Relaxed structures from a DFT study of the etch step *TiF2 + HF(g) → *TiF2-F + H (on 1 F) (HF splitting its H-F bond) on fluorinated anatase TiO2(101), with 5.2 terminal F and 5.2 bridging F per nm²

They can include metastable forms, forms that only their symmetry keeps from distorting, and reference structures, such as a clean host or a free molecule. Many lattices were held, and may come from another functional. Learned potentials proposed many of the starting structures, and made any amorphous part.

A slab (25 F, 1 H, 84 O and 48 Ti atoms), relaxed in r2SCAN+rVV10 with the first 42 atoms held:
158
Lattice="11.3252 0 0 0 10.2475 0 0 0 30" pbc="T T F"
F 3.767 3.546 6.002
F 7.538 3.544 6.002
F 11.314 3.545 6
F 1.879 8.669 6.002
F 5.65 8.667 6.001
F 9.429 8.669 6.001
F 3.764 1.224 7.089
F 7.542 1.224 7.09
F 11.317 1.224 7.089
F 1.877 6.347 7.089
F 5.652 6.347 7.089
F 9.429 6.348 7.089
Ti 3.766 3.128 7.697
Ti 7.542 3.128 7.697
Ti 11.317 3.127 7.695
Ti 1.878 8.25 7.697
Ti 5.652 8.25 7.697
Ti 9.428 8.251 7.696
O 1.878 3.411 7.979
O 5.653 3.412 7.982
O 9.428 3.411 7.98
O 3.765 8.535 7.982
O 7.541 8.535 7.98
O 11.316 8.536 7.98
O 3.765 4.921 8.495
O 7.541 4.921 8.493
O 11.316 4.92 8.493
O 1.878 10.044 8.495
O 5.653 10.044 8.493
O 9.428 10.045 8.494
Ti 3.766 0.142 8.724
Ti 7.541 0.141 8.724
Ti 11.317 0.142 8.724
Ti 1.879 5.265 8.725
Ti 5.654 5.265 8.725
Ti 9.43 5.266 8.725
O 3.767 1.957 9.402
O 7.542 1.957 9.403
O 11.316 1.958 9.403
O 1.879 7.081 9.402
O 5.655 7.081 9.403
O 9.43 7.081 9.403
O 1.878 4.925 10.568
O 5.654 4.926 10.568
O 9.428 4.925 10.568
O 3.766 10.05 10.567
O 7.541 10.049 10.568
O 11.316 10.05 10.568
Ti 3.766 1.676 11.264
Ti 7.542 1.676 11.264
Ti 11.316 1.676 11.264
Ti 1.879 6.801 11.265
Ti 5.655 6.801 11.265
Ti 9.429 6.8 11.265
O 1.879 2.019 11.469
O 5.654 2.019 11.468
O 9.429 2.019 11.468
O 3.767 7.144 11.468
O 7.542 7.144 11.469
O 11.316 7.144 11.469
O 3.767 3.509 12.024
O 7.541 3.509 12.025
O 11.316 3.509 12.025
O 1.879 8.633 12.024
O 5.654 8.633 12.026
O 9.429 8.633 12.026
Ti 1.879 3.855 12.222
Ti 5.654 3.855 12.22
Ti 9.429 3.854 12.223
Ti 3.766 8.979 12.222
Ti 7.542 8.98 12.224
Ti 11.316 8.979 12.224
O 3.767 0.589 12.908
O 7.542 0.589 12.909
O 11.316 0.589 12.908
O 1.879 5.713 12.907
O 5.654 5.712 12.908
O 9.429 5.712 12.907
O 1.879 3.556 14.095
O 5.654 3.553 14.095
O 9.428 3.555 14.095
O 3.765 8.679 14.095
O 7.541 8.68 14.097
O 11.318 8.679 14.096
Ti 3.765 0.286 14.775
Ti 7.542 0.285 14.778
Ti 11.316 0.286 14.776
Ti 1.879 5.412 14.775
Ti 5.654 5.412 14.776
Ti 9.429 5.41 14.775
O 1.879 0.634 14.979
O 5.654 0.634 14.978
O 9.429 0.634 14.979
O 3.767 5.758 14.978
O 7.542 5.757 14.98
O 11.317 5.758 14.977
O 3.767 2.121 15.54
O 7.541 2.122 15.54
O 11.316 2.122 15.54
O 1.879 7.245 15.541
O 5.654 7.245 15.538
O 9.429 7.246 15.537
Ti 1.878 2.46 15.749
Ti 5.654 2.461 15.742
Ti 9.429 2.46 15.753
Ti 3.767 7.583 15.751
Ti 7.542 7.582 15.752
Ti 11.316 7.583 15.752
O 1.878 4.348 16.43
O 5.651 4.343 16.43
O 9.432 4.346 16.431
O 3.768 9.469 16.431
O 7.544 9.472 16.435
O 11.314 9.47 16.432
O 1.879 2.194 17.609
O 5.658 2.187 17.613
O 9.427 2.192 17.612
O 3.768 7.314 17.611
O 7.544 7.313 17.608
O 11.312 7.314 17.611
Ti 1.878 4.037 18.261
Ti 5.656 4.045 18.264
Ti 9.428 4.035 18.263
Ti 7.547 9.149 18.266
Ti 3.764 9.157 18.263
Ti 11.316 9.156 18.264
O 3.765 4.369 18.512
O 7.542 4.369 18.506
O 11.316 4.366 18.515
O 1.88 9.488 18.511
O 5.656 9.496 18.512
O 9.428 9.485 18.523
O 3.767 0.758 19.021
O 7.541 0.752 19.049
O 11.318 0.755 19.023
O 1.878 5.882 19.03
O 5.654 5.878 19.033
O 9.429 5.879 19.039
Ti 1.875 1.038 19.324
Ti 5.652 1.047 19.29
Ti 9.429 1.037 19.337
Ti 3.764 6.159 19.33
Ti 7.544 6.156 19.345
Ti 11.316 6.158 19.335
F 1.879 2.939 19.908
F 5.654 2.946 19.905
F 9.418 2.943 19.911
F 7.53 8.047 19.906
F 0.001 8.06 19.912
F 3.77 8.064 19.911
F 1.884 0.612 21.013
F 5.629 0.643 21.019
F 9.469 0.639 21.026
F 3.76 5.733 21.019
F 7.538 5.699 21.023
F 11.322 5.726 21.022
H 6.667 9.967 22.17
F 7.324 9.388 22.476

A slab (25 F, 1 H, 84 O and 48 Ti atoms), relaxed in r2SCAN+rVV10 with the first 42 atoms held:
158
Lattice="11.3252 0 0 0 10.2475 0 0 0 30" pbc="T T F"
F 3.767 3.546 6.002
F 7.538 3.544 6.002
F 11.314 3.545 6
F 1.879 8.669 6.002
F 5.65 8.667 6.001
F 9.429 8.669 6.001
F 3.764 1.224 7.089
F 7.542 1.224 7.09
F 11.317 1.224 7.089
F 1.877 6.347 7.089
F 5.652 6.347 7.089
F 9.429 6.348 7.089
Ti 3.766 3.128 7.697
Ti 7.542 3.128 7.697
Ti 11.317 3.127 7.695
Ti 1.878 8.25 7.697
Ti 5.652 8.25 7.697
Ti 9.428 8.251 7.696
O 1.878 3.411 7.979
O 5.653 3.412 7.982
O 9.428 3.411 7.98
O 3.765 8.535 7.982
O 7.541 8.535 7.98
O 11.316 8.536 7.98
O 3.765 4.921 8.495
O 7.541 4.921 8.493
O 11.316 4.92 8.493
O 1.878 10.044 8.495
O 5.653 10.044 8.493
O 9.428 10.045 8.494
Ti 3.766 0.142 8.724
Ti 7.541 0.141 8.724
Ti 11.317 0.142 8.724
Ti 1.879 5.265 8.725
Ti 5.654 5.265 8.725
Ti 9.43 5.266 8.725
O 3.767 1.957 9.402
O 7.542 1.957 9.403
O 11.316 1.958 9.403
O 1.879 7.081 9.402
O 5.655 7.081 9.403
O 9.43 7.081 9.403
O 1.878 4.925 10.569
O 5.653 4.926 10.569
O 9.428 4.925 10.567
O 3.765 10.049 10.567
O 7.539 10.049 10.568
O 11.315 10.05 10.567
Ti 3.764 1.676 11.264
Ti 7.54 1.677 11.264
Ti 11.316 1.677 11.264
Ti 1.876 6.799 11.265
Ti 5.651 6.8 11.265
Ti 9.427 6.8 11.265
O 1.878 2.021 11.469
O 5.652 2.02 11.469
O 9.427 2.02 11.468
O 3.764 7.143 11.467
O 7.539 7.143 11.469
O 11.314 7.143 11.469
O 3.765 3.509 12.027
O 7.539 3.509 12.024
O 11.315 3.51 12.026
O 1.877 8.633 12.024
O 5.651 8.633 12.026
O 9.426 8.633 12.025
Ti 1.877 3.855 12.226
Ti 5.652 3.855 12.222
Ti 9.427 3.854 12.222
Ti 3.763 8.978 12.223
Ti 7.539 8.979 12.222
Ti 11.314 8.979 12.222
O 3.764 0.588 12.907
O 7.539 0.59 12.907
O 11.315 0.59 12.907
O 1.877 5.714 12.909
O 5.649 5.712 12.91
O 9.425 5.713 12.907
O 1.875 3.558 14.098
O 5.654 3.554 14.097
O 9.423 3.555 14.094
O 3.762 8.678 14.096
O 7.536 8.68 14.096
O 11.313 8.68 14.093
Ti 3.761 0.285 14.774
Ti 7.537 0.289 14.775
Ti 11.313 0.289 14.774
Ti 1.872 5.41 14.777
Ti 5.647 5.411 14.778
Ti 9.423 5.412 14.775
O 1.875 0.633 14.98
O 5.65 0.635 14.976
O 9.425 0.639 14.974
O 3.76 5.759 14.982
O 7.534 5.758 14.98
O 11.311 5.759 14.976
O 3.763 2.123 15.529
O 7.534 2.122 15.546
O 11.314 2.122 15.544
O 1.873 7.247 15.54
O 5.648 7.245 15.542
O 9.422 7.246 15.538
Ti 5.647 2.46 15.744
Ti 9.426 2.462 15.748
Ti 7.534 7.585 15.749
Ti 11.311 7.585 15.749
Ti 1.877 2.458 15.758
Ti 3.759 7.583 15.754
O 1.873 4.348 16.437
O 5.64 4.342 16.433
O 9.427 4.349 16.425
O 3.766 9.472 16.433
O 7.538 9.472 16.431
O 11.308 9.471 16.426
O 1.894 2.19 17.61
O 5.626 2.183 17.614
O 9.423 2.198 17.609
O 3.756 7.316 17.616
O 7.534 7.319 17.611
O 11.313 7.318 17.608
Ti 1.867 4.023 18.266
Ti 5.643 4.046 18.269
Ti 9.421 4.042 18.259
Ti 3.753 9.157 18.264
Ti 7.541 9.162 18.262
Ti 11.317 9.167 18.258
O 3.754 4.348 18.546
O 7.537 4.383 18.491
O 11.307 4.378 18.503
O 1.876 9.497 18.501
O 5.648 9.503 18.51
O 9.425 9.493 18.511
O 7.538 0.758 19.026
O 11.312 0.763 19.013
O 1.874 5.878 19.037
O 5.641 5.879 19.026
O 9.421 5.888 19.03
O 3.756 0.752 19.064
Ti 5.658 1.047 19.29
Ti 9.437 1.043 19.319
Ti 3.751 6.156 19.342
Ti 7.536 6.164 19.321
Ti 11.31 6.167 19.322
Ti 1.882 1.034 19.37
F 1.78 2.919 19.915
F 9.418 2.948 19.905
F 5.738 2.95 19.894
F 3.761 8.067 19.914
F 7.532 8.068 19.91
F 11.319 8.073 19.905
F 1.792 0.493 21.019
F 9.438 0.624 21.012
F 5.658 0.66 21.024
F 7.529 5.735 21.011
F 3.763 5.759 21.035
F 11.299 5.751 21.015
F 3.733 2.381 21.765
H 4.42 1.784 21.947

A slab (25 F, 1 H, 84 O and 48 Ti atoms), relaxed in r2SCAN+rVV10 with the first 42 atoms held:
158
Lattice="11.3252 0 0 0 10.2475 0 0 0 30" pbc="T T F"
F 3.767 3.546 6.002
F 7.538 3.544 6.002
F 11.314 3.545 6
F 1.879 8.669 6.002
F 5.65 8.667 6.001
F 9.429 8.669 6.001
F 3.764 1.224 7.089
F 7.542 1.224 7.09
F 11.317 1.224 7.089
F 1.877 6.347 7.089
F 5.652 6.347 7.089
F 9.429 6.348 7.089
Ti 3.766 3.128 7.697
Ti 7.542 3.128 7.697
Ti 11.317 3.127 7.695
Ti 1.878 8.25 7.697
Ti 5.652 8.25 7.697
Ti 9.428 8.251 7.696
O 1.878 3.411 7.979
O 5.653 3.412 7.982
O 9.428 3.411 7.98
O 3.765 8.535 7.982
O 7.541 8.535 7.98
O 11.316 8.536 7.98
O 3.765 4.921 8.495
O 7.541 4.921 8.493
O 11.316 4.92 8.493
O 1.878 10.044 8.495
O 5.653 10.044 8.493
O 9.428 10.045 8.494
Ti 3.766 0.142 8.724
Ti 7.541 0.141 8.724
Ti 11.317 0.142 8.724
Ti 1.879 5.265 8.725
Ti 5.654 5.265 8.725
Ti 9.43 5.266 8.725
O 3.767 1.957 9.402
O 7.542 1.957 9.403
O 11.316 1.958 9.403
O 1.879 7.081 9.402
O 5.655 7.081 9.403
O 9.43 7.081 9.403
O 1.878 4.925 10.568
O 5.654 4.926 10.568
O 9.429 4.925 10.567
O 3.767 10.048 10.568
O 7.54 10.048 10.567
O 11.316 10.048 10.568
Ti 3.767 1.675 11.264
Ti 7.542 1.674 11.264
Ti 11.317 1.674 11.263
Ti 1.879 6.798 11.265
Ti 5.655 6.799 11.264
Ti 9.429 6.799 11.264
O 1.88 2.016 11.47
O 5.655 2.017 11.47
O 9.43 2.016 11.47
O 3.767 7.142 11.468
O 7.543 7.142 11.468
O 11.318 7.142 11.469
O 3.767 3.508 12.023
O 7.542 3.508 12.022
O 11.317 3.508 12.022
O 1.88 8.632 12.027
O 5.655 8.631 12.027
O 9.43 8.632 12.026
Ti 1.88 3.852 12.223
Ti 5.655 3.852 12.223
Ti 9.43 3.853 12.221
Ti 3.767 8.977 12.221
Ti 7.542 8.977 12.224
Ti 11.317 8.977 12.223
O 3.768 0.585 12.909
O 7.542 0.587 12.909
O 11.318 0.587 12.909
O 1.881 5.712 12.908
O 5.655 5.711 12.908
O 9.43 5.711 12.907
O 1.878 3.554 14.093
O 5.656 3.553 14.093
O 9.429 3.552 14.093
O 3.767 8.674 14.098
O 7.543 8.675 14.096
O 11.317 8.676 14.096
Ti 3.769 0.281 14.776
Ti 7.543 0.284 14.777
Ti 11.319 0.283 14.776
Ti 1.879 5.407 14.773
Ti 5.656 5.407 14.773
Ti 9.43 5.408 14.774
O 1.882 0.627 14.981
O 5.656 0.626 14.981
O 9.431 0.629 14.98
O 3.768 5.757 14.979
O 7.542 5.756 14.977
O 11.319 5.756 14.977
O 3.769 2.119 15.526
O 7.543 2.117 15.54
O 11.319 2.119 15.538
O 1.88 7.242 15.542
O 5.654 7.243 15.542
O 9.43 7.242 15.542
Ti 9.432 2.456 15.747
Ti 3.768 7.58 15.748
Ti 1.883 2.451 15.751
Ti 5.654 2.453 15.752
Ti 7.542 7.58 15.753
Ti 11.318 7.581 15.753
O 1.883 4.341 16.429
O 5.655 4.342 16.429
O 9.431 4.343 16.425
O 3.768 9.464 16.439
O 7.542 9.467 16.433
O 11.322 9.468 16.433
O 1.898 2.183 17.607
O 5.638 2.183 17.606
O 9.433 2.19 17.608
O 3.768 7.306 17.617
O 7.541 7.313 17.612
O 11.321 7.313 17.612
Ti 1.876 4.021 18.256
Ti 5.663 4.024 18.257
Ti 9.432 4.032 18.257
Ti 3.769 9.155 18.271
Ti 7.542 9.162 18.265
Ti 11.323 9.162 18.265
O 3.769 4.346 18.527
O 7.548 4.375 18.491
O 11.317 4.375 18.491
O 1.886 9.488 18.523
O 5.654 9.489 18.521
O 9.432 9.489 18.512
O 7.544 0.753 19.028
O 11.321 0.752 19.031
O 1.887 5.871 19.029
O 5.652 5.871 19.027
O 9.432 5.878 19.038
O 3.769 0.751 19.057
Ti 9.43 1.033 19.326
Ti 3.767 6.152 19.303
Ti 7.545 6.159 19.322
Ti 11.318 6.159 19.322
Ti 1.883 1.032 19.358
Ti 5.653 1.034 19.354
F 1.796 2.931 19.901
F 5.745 2.933 19.898
F 9.432 2.94 19.905
F 3.77 8.041 19.918
F 7.545 8.06 19.91
F 11.319 8.06 19.911
F 1.863 0.583 21.036
F 5.676 0.585 21.032
F 9.43 0.613 21.017
F 0.007 5.726 21.012
F 3.766 5.685 21.019
F 7.53 5.726 21.011
F 3.78 3.057 21.834
H 3.772 3.984 21.777

A slab (25 F, 1 H, 84 O and 48 Ti atoms), relaxed in r2SCAN+rVV10 with the first 42 atoms held:
158
Lattice="11.3252 0 0 0 10.2475 0 0 0 30" pbc="T T F"
F 3.767 3.546 6.002
F 7.538 3.544 6.002
F 11.314 3.545 6
F 1.879 8.669 6.002
F 5.65 8.667 6.001
F 9.429 8.669 6.001
F 3.764 1.224 7.089
F 7.542 1.224 7.09
F 11.317 1.224 7.089
F 1.877 6.347 7.089
F 5.652 6.347 7.089
F 9.429 6.348 7.089
Ti 3.766 3.128 7.697
Ti 7.542 3.128 7.697
Ti 11.317 3.127 7.695
Ti 1.878 8.25 7.697
Ti 5.652 8.25 7.697
Ti 9.428 8.251 7.696
O 1.878 3.411 7.979
O 5.653 3.412 7.982
O 9.428 3.411 7.98
O 3.765 8.535 7.982
O 7.541 8.535 7.98
O 11.316 8.536 7.98
O 3.765 4.921 8.495
O 7.541 4.921 8.493
O 11.316 4.92 8.493
O 1.878 10.044 8.495
O 5.653 10.044 8.493
O 9.428 10.045 8.494
Ti 3.766 0.142 8.724
Ti 7.541 0.141 8.724
Ti 11.317 0.142 8.724
Ti 1.879 5.265 8.725
Ti 5.654 5.265 8.725
Ti 9.43 5.266 8.725
O 3.767 1.957 9.402
O 7.542 1.957 9.403
O 11.316 1.958 9.403
O 1.879 7.081 9.402
O 5.655 7.081 9.403
O 9.43 7.081 9.403
O 1.878 4.926 10.568
O 5.653 4.926 10.568
O 9.428 4.925 10.567
O 3.766 10.049 10.567
O 7.54 10.049 10.567
O 11.316 10.05 10.567
Ti 3.765 1.676 11.264
Ti 7.541 1.677 11.264
Ti 11.316 1.677 11.264
Ti 1.878 6.799 11.265
Ti 5.653 6.8 11.265
Ti 9.428 6.8 11.265
O 1.878 2.02 11.469
O 5.653 2.02 11.469
O 9.428 2.02 11.468
O 3.766 7.143 11.468
O 7.54 7.143 11.469
O 11.316 7.143 11.469
O 3.766 3.509 12.027
O 7.54 3.509 12.024
O 11.316 3.509 12.026
O 1.878 8.633 12.024
O 5.653 8.633 12.026
O 9.428 8.633 12.025
Ti 1.878 3.855 12.226
Ti 5.653 3.855 12.221
Ti 9.429 3.854 12.222
Ti 3.765 8.978 12.222
Ti 7.541 8.979 12.221
Ti 11.316 8.979 12.222
O 3.764 0.588 12.907
O 7.539 0.589 12.907
O 11.315 0.59 12.907
O 1.879 5.714 12.909
O 5.651 5.712 12.909
O 9.427 5.713 12.907
O 1.876 3.557 14.098
O 5.654 3.554 14.096
O 9.424 3.555 14.094
O 3.763 8.678 14.096
O 7.539 8.68 14.095
O 11.316 8.679 14.094
Ti 3.761 0.285 14.774
Ti 7.538 0.288 14.775
Ti 11.314 0.288 14.774
Ti 1.875 5.409 14.777
Ti 5.65 5.411 14.777
Ti 9.426 5.412 14.775
O 1.875 0.632 14.98
O 5.65 0.635 14.976
O 9.425 0.638 14.975
O 3.763 5.758 14.981
O 7.537 5.758 14.98
O 11.314 5.758 14.977
O 3.763 2.122 15.53
O 7.536 2.121 15.545
O 11.314 2.121 15.543
O 1.876 7.246 15.541
O 5.651 7.245 15.541
O 9.425 7.245 15.538
Ti 5.647 2.46 15.744
Ti 9.426 2.461 15.748
Ti 7.538 7.584 15.748
Ti 11.314 7.584 15.75
Ti 1.877 2.458 15.758
Ti 3.762 7.584 15.753
O 1.878 4.347 16.437
O 5.645 4.342 16.433
O 9.43 4.348 16.426
O 3.766 9.471 16.432
O 7.537 9.472 16.43
O 11.307 9.47 16.427
O 1.892 2.188 17.61
O 5.627 2.184 17.612
O 9.423 2.196 17.609
O 3.76 7.316 17.615
O 7.538 7.318 17.61
O 11.315 7.317 17.609
Ti 1.872 4.024 18.267
Ti 5.648 4.044 18.268
Ti 9.425 4.04 18.259
Ti 3.752 9.157 18.264
Ti 7.54 9.16 18.261
Ti 11.315 9.164 18.26
O 3.759 4.349 18.543
O 7.541 4.383 18.492
O 11.311 4.375 18.503
O 1.874 9.495 18.502
O 5.647 9.501 18.51
O 9.424 9.49 18.512
O 7.537 0.758 19.024
O 11.311 0.76 19.018
O 1.877 5.877 19.035
O 5.645 5.879 19.026
O 9.426 5.886 19.032
O 3.756 0.752 19.06
Ti 5.654 1.046 19.291
Ti 9.432 1.041 19.32
Ti 3.756 6.156 19.339
Ti 7.539 6.163 19.32
Ti 11.314 6.164 19.325
Ti 1.878 1.033 19.364
F 1.793 2.921 19.914
F 5.741 2.949 19.894
F 9.421 2.946 19.906
F 3.76 8.067 19.912
F 7.529 8.067 19.909
F 11.317 8.069 19.907
F 1.803 0.506 21.019
F 9.424 0.622 21.013
F 5.654 0.661 21.024
F 7.536 5.737 21.012
F 11.312 5.742 21.016
F 3.769 5.759 21.032
F 3.756 2.413 21.807
H 4.44 1.809 21.979

A slab (25 F, 1 H, 84 O and 48 Ti atoms), relaxed in r2SCAN+rVV10 with the first 42 atoms held:
158
Lattice="11.3252 0 0 0 10.2475 0 0 0 30" pbc="T T F"
F 3.767 3.546 6.002
F 7.538 3.544 6.002
F 11.314 3.545 6
F 1.879 8.669 6.002
F 5.65 8.667 6.001
F 9.429 8.669 6.001
F 3.764 1.224 7.089
F 7.542 1.224 7.09
F 11.317 1.224 7.089
F 1.877 6.347 7.089
F 5.652 6.347 7.089
F 9.429 6.348 7.089
Ti 3.766 3.128 7.697
Ti 7.542 3.128 7.697
Ti 11.317 3.127 7.695
Ti 1.878 8.25 7.697
Ti 5.652 8.25 7.697
Ti 9.428 8.251 7.696
O 1.878 3.411 7.979
O 5.653 3.412 7.982
O 9.428 3.411 7.98
O 3.765 8.535 7.982
O 7.541 8.535 7.98
O 11.316 8.536 7.98
O 3.765 4.921 8.495
O 7.541 4.921 8.493
O 11.316 4.92 8.493
O 1.878 10.044 8.495
O 5.653 10.044 8.493
O 9.428 10.045 8.494
Ti 3.766 0.142 8.724
Ti 7.541 0.141 8.724
Ti 11.317 0.142 8.724
Ti 1.879 5.265 8.725
Ti 5.654 5.265 8.725
Ti 9.43 5.266 8.725
O 3.767 1.957 9.402
O 7.542 1.957 9.403
O 11.316 1.958 9.403
O 1.879 7.081 9.402
O 5.655 7.081 9.403
O 9.43 7.081 9.403
O 1.876 4.925 10.568
O 5.652 4.925 10.568
O 9.427 4.925 10.567
O 3.765 10.049 10.568
O 7.539 10.049 10.568
O 11.315 10.049 10.567
Ti 3.764 1.676 11.265
Ti 7.539 1.675 11.264
Ti 11.313 1.677 11.264
Ti 1.876 6.801 11.265
Ti 5.652 6.799 11.264
Ti 9.425 6.8 11.265
O 1.876 2.019 11.469
O 5.651 2.019 11.468
O 9.426 2.019 11.468
O 3.764 7.143 11.468
O 7.539 7.144 11.469
O 11.314 7.143 11.468
O 3.763 3.509 12.025
O 7.538 3.509 12.025
O 11.313 3.509 12.026
O 1.876 8.633 12.024
O 5.651 8.632 12.028
O 9.426 8.633 12.026
Ti 1.876 3.855 12.222
Ti 5.651 3.854 12.224
Ti 9.426 3.854 12.223
Ti 3.764 8.979 12.22
Ti 7.538 8.979 12.226
Ti 11.313 8.978 12.221
O 3.762 0.588 12.909
O 7.535 0.589 12.909
O 11.311 0.589 12.907
O 1.874 5.713 12.907
O 5.649 5.711 12.908
O 9.424 5.713 12.907
O 1.874 3.555 14.095
O 5.648 3.553 14.096
O 9.423 3.555 14.095
O 3.759 8.677 14.096
O 7.538 8.681 14.098
O 11.313 8.678 14.094
Ti 3.759 0.287 14.778
Ti 7.533 0.284 14.777
Ti 11.308 0.288 14.774
Ti 1.871 5.412 14.775
Ti 5.648 5.408 14.775
Ti 9.42 5.411 14.775
O 1.872 0.634 14.979
O 5.646 0.634 14.98
O 9.42 0.634 14.978
O 3.759 5.758 14.976
O 7.534 5.755 14.98
O 11.31 5.761 14.974
O 3.759 2.12 15.542
O 7.533 2.122 15.541
O 11.309 2.121 15.538
O 1.874 7.244 15.546
O 5.647 7.245 15.531
O 9.421 7.244 15.543
Ti 1.871 2.46 15.747
Ti 3.762 7.584 15.743
Ti 11.309 7.584 15.748
Ti 5.647 2.459 15.755
Ti 9.42 2.459 15.75
Ti 7.533 7.58 15.759
O 1.868 4.347 16.429
O 5.641 4.346 16.433
O 9.424 4.346 16.429
O 3.762 9.465 16.432
O 7.528 9.469 16.437
O 11.302 9.471 16.426
O 1.868 2.194 17.609
O 5.65 2.191 17.616
O 9.416 2.193 17.61
O 3.781 7.307 17.612
O 7.518 7.311 17.611
O 11.308 7.319 17.609
Ti 1.861 4.036 18.261
Ti 5.651 4.032 18.265
Ti 9.413 4.038 18.261
Ti 7.532 9.146 18.267
Ti 3.757 9.168 18.268
Ti 11.304 9.163 18.259
O 3.756 4.377 18.509
O 7.529 4.371 18.503
O 11.304 4.365 18.513
O 1.863 9.505 18.492
O 5.645 9.469 18.545
O 9.419 9.499 18.502
O 3.76 0.755 19.023
O 7.527 0.751 19.037
O 11.304 0.761 19.033
O 1.866 5.881 19.021
O 9.418 5.881 19.023
O 5.648 5.875 19.06
Ti 1.864 1.039 19.318
Ti 5.648 1.03 19.341
Ti 9.415 1.038 19.326
Ti 3.746 6.17 19.286
Ti 11.295 6.164 19.321
Ti 7.524 6.157 19.37
F 1.875 2.944 19.909
F 5.639 2.942 19.913
F 9.41 2.943 19.908
F 7.609 8.042 19.915
F 3.661 8.072 19.893
F 11.304 8.069 19.907
F 1.875 0.615 21.009
F 5.636 0.632 21.033
F 9.419 0.614 21.017
F 7.6 5.625 21.023
F 11.314 5.743 21.013
F 3.75 5.787 21.021
F 5.634 7.528 21.808
H 4.938 6.927 21.943

A slab (25 F, 1 H, 84 O and 48 Ti atoms), relaxed in r2SCAN+rVV10 with the first 42 atoms held:
158
Lattice="11.3252 0 0 0 10.2475 0 0 0 30" pbc="T T F"
F 3.767 3.546 6.002
F 7.538 3.544 6.002
F 11.314 3.545 6
F 1.879 8.669 6.002
F 5.65 8.667 6.001
F 9.429 8.669 6.001
F 3.764 1.224 7.089
F 7.542 1.224 7.09
F 11.317 1.224 7.089
F 1.877 6.347 7.089
F 5.652 6.347 7.089
F 9.429 6.348 7.089
Ti 3.766 3.128 7.697
Ti 7.542 3.128 7.697
Ti 11.317 3.127 7.695
Ti 1.878 8.25 7.697
Ti 5.652 8.25 7.697
Ti 9.428 8.251 7.696
O 1.878 3.411 7.979
O 5.653 3.412 7.982
O 9.428 3.411 7.98
O 3.765 8.535 7.982
O 7.541 8.535 7.98
O 11.316 8.536 7.98
O 3.765 4.921 8.495
O 7.541 4.921 8.493
O 11.316 4.92 8.493
O 1.878 10.044 8.495
O 5.653 10.044 8.493
O 9.428 10.045 8.494
Ti 3.766 0.142 8.724
Ti 7.541 0.141 8.724
Ti 11.317 0.142 8.724
Ti 1.879 5.265 8.725
Ti 5.654 5.265 8.725
Ti 9.43 5.266 8.725
O 3.767 1.957 9.402
O 7.542 1.957 9.403
O 11.316 1.958 9.403
O 1.879 7.081 9.402
O 5.655 7.081 9.403
O 9.43 7.081 9.403
O 1.878 4.925 10.568
O 5.655 4.926 10.568
O 9.428 4.925 10.568
O 3.767 10.049 10.567
O 7.541 10.049 10.568
O 11.316 10.049 10.567
Ti 3.767 1.676 11.264
Ti 7.542 1.675 11.264
Ti 11.317 1.676 11.264
Ti 1.878 6.8 11.265
Ti 5.654 6.8 11.265
Ti 9.428 6.8 11.265
O 1.88 2.019 11.468
O 5.655 2.019 11.469
O 9.429 2.019 11.469
O 3.767 7.143 11.468
O 7.542 7.143 11.469
O 11.317 7.143 11.469
O 3.768 3.509 12.024
O 7.542 3.509 12.025
O 11.317 3.509 12.025
O 1.879 8.633 12.024
O 5.655 8.633 12.025
O 9.429 8.632 12.025
Ti 1.88 3.854 12.223
Ti 5.655 3.855 12.222
Ti 9.43 3.854 12.224
Ti 3.766 8.978 12.222
Ti 7.541 8.979 12.224
Ti 11.316 8.978 12.222
O 3.767 0.589 12.908
O 7.542 0.587 12.909
O 11.318 0.589 12.908
O 1.88 5.713 12.907
O 5.656 5.711 12.91
O 9.428 5.712 12.908
O 1.881 3.555 14.094
O 5.656 3.553 14.096
O 9.429 3.555 14.096
O 3.767 8.677 14.094
O 7.541 8.677 14.098
O 11.317 8.678 14.094
Ti 3.767 0.284 14.774
Ti 7.544 0.285 14.778
Ti 11.317 0.285 14.774
Ti 1.879 5.411 14.775
Ti 5.656 5.41 14.777
Ti 9.429 5.408 14.775
O 1.88 0.634 14.978
O 5.655 0.632 14.979
O 9.431 0.632 14.979
O 3.768 5.756 14.978
O 7.542 5.756 14.982
O 11.316 5.756 14.977
O 3.769 2.12 15.54
O 7.542 2.12 15.537
O 11.317 2.121 15.539
O 1.879 7.244 15.538
O 5.655 7.244 15.541
O 9.429 7.245 15.539
Ti 1.88 2.459 15.749
Ti 5.656 2.458 15.744
Ti 3.768 7.58 15.749
Ti 9.431 2.457 15.755
Ti 7.544 7.583 15.754
Ti 11.317 7.581 15.751
O 1.878 4.347 16.429
O 5.654 4.341 16.433
O 9.43 4.345 16.433
O 3.766 9.467 16.429
O 7.546 9.47 16.436
O 11.317 9.468 16.43
O 1.88 2.192 17.607
O 5.662 2.183 17.613
O 9.425 2.189 17.611
O 3.767 7.311 17.609
O 7.544 7.314 17.616
O 11.314 7.312 17.609
Ti 1.877 4.034 18.261
Ti 5.656 4.039 18.266
Ti 9.429 4.028 18.263
Ti 3.762 9.155 18.26
Ti 7.548 9.153 18.269
Ti 11.316 9.155 18.261
O 3.766 4.363 18.512
O 7.543 4.364 18.515
O 11.316 4.363 18.513
O 1.879 9.483 18.511
O 5.656 9.496 18.504
O 9.429 9.487 18.52
O 3.764 0.757 19.008
O 11.321 0.756 19.015
O 1.879 5.878 19.028
O 5.655 5.875 19.029
O 9.429 5.876 19.038
O 7.542 0.749 19.065
Ti 1.877 1.035 19.323
Ti 5.651 1.04 19.292
Ti 9.435 1.031 19.348
Ti 3.763 6.156 19.327
Ti 7.544 6.155 19.337
Ti 11.314 6.156 19.333
F 1.878 2.935 19.908
F 5.654 2.936 19.908
F 9.428 2.931 19.915
F 3.773 8.062 19.907
F 7.532 8.059 19.917
F 11.32 8.059 19.909
F 1.891 0.604 21.011
F 5.592 0.613 21.013
F 9.499 0.587 21.021
F 3.765 5.732 21.017
F 7.536 5.723 21.024
F 11.323 5.726 21.019
H 6.637 0.581 22.486
F 7.39 0.599 23.026
